Relaxed surfaces of ScTaB4 (P6/mmm)

Miller indices refer to the conventional cell with roughly a = 3.1 Å, c = 6.8 Å. A slab's termination, or an adsorbate's site, needn't be the most stable one. Unless it was free, the lattice is the bulk crystal's, which may come from another functional.

A (0001) slab (16 B, 4 Sc and 4 Ta atoms), relaxed in r2SCAN:
24
Lattice="3.0834 0 0 0 5.3405 0 0 0 28.6517" pbc="T T F"
Sc 0 0 7.569
B 1.542 0.926 9.177
B 0 1.8 9.219
B 0 3.541 9.219
B 1.542 4.414 9.177
Ta 0 0 10.862
Ta 1.542 2.67 10.903
B 1.542 0.891 12.553
B 0 1.779 12.566
B 0 3.562 12.566
B 1.542 4.45 12.553
Sc 0 0 14.331
Sc 1.542 2.67 14.321
B 1.542 0.891 16.086
B 0 1.779 16.099
B 0 3.561 16.099
B 1.542 4.449 16.086
Ta 0 0 17.749
Ta 1.542 2.67 17.79
B 1.542 0.871 19.433
B 1.542 4.47 19.433
B 0 1.744 19.475
B 0 3.597 19.475
Sc 1.542 2.67 21.083

A (0001) slab (8 B, 2 Sc and 2 Ta atoms), relaxed in r2SCAN with the first 6 atoms held:
12
Lattice="3.0834 0 0 -1.5417 2.6703 0 0 0 26.8922" pbc="T T F"
B 1.542 0.89 10.807
B 0 1.78 10.807
Sc 0 0 12.566
B 1.542 0.89 14.326
B 0 1.78 14.326
Ta 0 0 16.004
B 1.542 0.89 7.517
B 0 1.78 7.517
Ta 0 0 9.136
B 1.542 0.89 17.686
B 0 1.78 17.686
Sc 0 0 19.368

A (10-12) slab (20 B, 5 Sc and 5 Ta atoms), relaxed in r2SCAN:
30
Lattice="3.0834 0 0 0 8.7062 0 0 0 24.0882" pbc="T T F"
B 1.542 3.483 7.556
B 0 8.076 7.607
Sc 0 5.429 7.732
Ta 1.542 1.088 7.944
B 0 2.934 8.029
B 1.542 7.417 8.095
B 0 1.858 9.578
B 1.542 6.291 9.557
Sc 1.542 3.797 9.959
Ta 0 8.137 9.966
B 1.542 1.298 10.257
B 0 5.739 10.265
B 1.542 0.21 11.693
B 0 4.647 11.702
Sc 0 2.154 12.044
Ta 1.542 6.507 12.044
B 1.542 4.099 12.395
B 0 8.368 12.386
B 1.542 3.011 13.832
B 0 7.276 13.823
Sc 1.542 0.511 14.129
Ta 0 4.878 14.122
B 0 2.45 14.51
B 1.542 6.724 14.531
B 1.542 5.598 15.994
B 0 1.374 16.059
Ta 1.542 3.221 16.144
Sc 0 7.586 16.356
B 1.542 0.826 16.532
B 0 4.938 16.481

A (10-13) slab (48 B, 12 Sc and 12 Ta atoms), relaxed in r2SCAN:
72
Lattice="3.0834 0 0 0 21.114 0 0 0 25.335" pbc="T T F"
Sc 0 0.213 7.472
B 0 2.668 7.765
B 1.542 13.181 7.848
B 1.542 1.94 8.099
B 0 12.447 8.26
Ta 0 14.776 8.422
Ta 1.542 4.28 8.451
B 1.542 6.681 8.539
B 0 17.201 8.532
B 0 6.053 8.9
B 1.542 16.575 8.889
Sc 0 8.544 9.078
Sc 1.542 19.08 9.132
B 1.542 0.499 9.336
B 0 11.06 9.343
B 1.542 10.378 9.891
B 0 20.916 9.899
Ta 0 2.234 10.095
Ta 1.542 12.769 10.128
B 0 4.69 10.204
B 1.542 15.234 10.189
B 1.542 3.999 10.754
B 0 14.55 10.753
Sc 1.542 6.511 10.949
B 1.542 9.018 11.05
Sc 0 17.063 10.952
B 0 19.558 11.075
B 0 8.342 11.639
B 1.542 18.89 11.658
Ta 1.542 0.211 11.792
Ta 0 10.758 11.806
B 1.542 2.647 11.931
B 0 13.203 11.949
B 0 1.968 12.499
B 1.542 12.518 12.516
Sc 0 4.487 12.674
Sc 1.542 15.026 12.661
B 0 6.996 12.819
B 1.542 17.545 12.836
B 1.542 6.311 13.386
B 0 16.867 13.404
Ta 1.542 8.756 13.529
Ta 0 19.303 13.543
B 0 0.623 13.677
B 1.542 11.171 13.696
B 0 10.496 14.285
B 1.542 21.07 14.26
Sc 1.542 2.451 14.383
Sc 0 13.002 14.386
B 1.542 4.963 14.582
B 0 15.515 14.581
B 0 4.28 15.146
B 1.542 14.823 15.131
Ta 0 6.744 15.207
Ta 1.542 17.279 15.24
B 0 9.135 15.444
B 1.542 19.712 15.436
B 1.542 8.453 15.992
B 0 19.014 15.999
Sc 0 0.434 16.203
Sc 1.542 10.969 16.257
B 0 2.939 16.446
B 1.542 13.461 16.435
B 1.542 2.313 16.803
B 0 12.833 16.796
Ta 1.542 4.738 16.913
Ta 0 15.234 16.884
B 1.542 7.067 17.075
B 0 17.574 17.236
B 0 6.332 17.487
B 1.542 16.845 17.57
Sc 1.542 19.301 17.863

A (11-24) slab (36 B, 9 Sc and 9 Ta atoms), relaxed in r2SCAN:
54
Lattice="5.3405 0 0 0 9.2361 0 0 0 24.1358" pbc="T T F"
Sc 2.67 6.202 7.433
Ta 2.67 1.556 7.648
B 1.862 3.79 7.552
B 3.479 3.79 7.552
B 1.82 8.632 7.643
B 3.521 8.632 7.643
B 0.875 2.725 8.478
B 4.465 2.725 8.478
Sc 0 5.119 8.546
Ta 0 0.492 8.643
B 0.899 7.488 8.574
B 4.441 7.488 8.574
B 1.787 1.756 9.773
B 3.554 1.756 9.773
Sc 2.67 4.107 9.807
B 1.778 6.452 9.769
B 3.563 6.452 9.769
Ta 2.67 8.708 9.848
B 0.884 0.716 10.899
B 4.457 0.716 10.899
Sc 0 3.062 10.899
B 0.892 5.404 10.91
B 4.449 5.404 10.91
Ta 0 7.671 10.91
Sc 2.67 2.031 12.068
B 1.776 4.38 12.075
B 3.564 4.38 12.075
Ta 2.67 6.649 12.068
B 1.776 8.917 12.061
B 3.564 8.917 12.061
Sc 0 0.999 13.237
B 0.884 3.345 13.237
B 4.457 3.345 13.237
Ta 0 5.626 13.226
B 0.892 7.893 13.226
B 4.449 7.893 13.226
Ta 2.67 4.589 14.288
Sc 2.67 9.191 14.329
B 1.787 2.306 14.363
B 3.554 2.306 14.363
B 1.778 6.845 14.367
B 3.563 6.845 14.367
Ta 0 3.569 15.493
B 0.899 5.81 15.561
B 4.441 5.81 15.561
Sc 0 8.179 15.59
B 0.875 1.337 15.658
B 4.465 1.337 15.658
Ta 2.67 2.505 16.488
B 1.82 4.665 16.493
B 3.521 4.665 16.493
B 1.862 0.271 16.584
B 3.479 0.271 16.584
Sc 2.67 7.096 16.703
